Relaxed crystal structures

Ni3Sb2Te2 (Cm), relaxed in PBEsol:
{"group": "Cm", "cell": {"a": 12.143, "b": 3.92, "c": 6.678, "beta": 122.33}, "sites": [["Ni", "2a", 0, 0, 0], ["Ni", "2a", 0.2521, 0, 0.2612], ["Ni", "2a", 0.5087, 0, 0.5246], ["Sb", "2a", 0.1311, 0, 0.7987], ["Sb", "2a", 0.6242, 0, 0.2963], ["Te", "2a", 0.3812, 0, 0.7307], ["Te", "2a", 0.8835, 0, 0.2278]]}
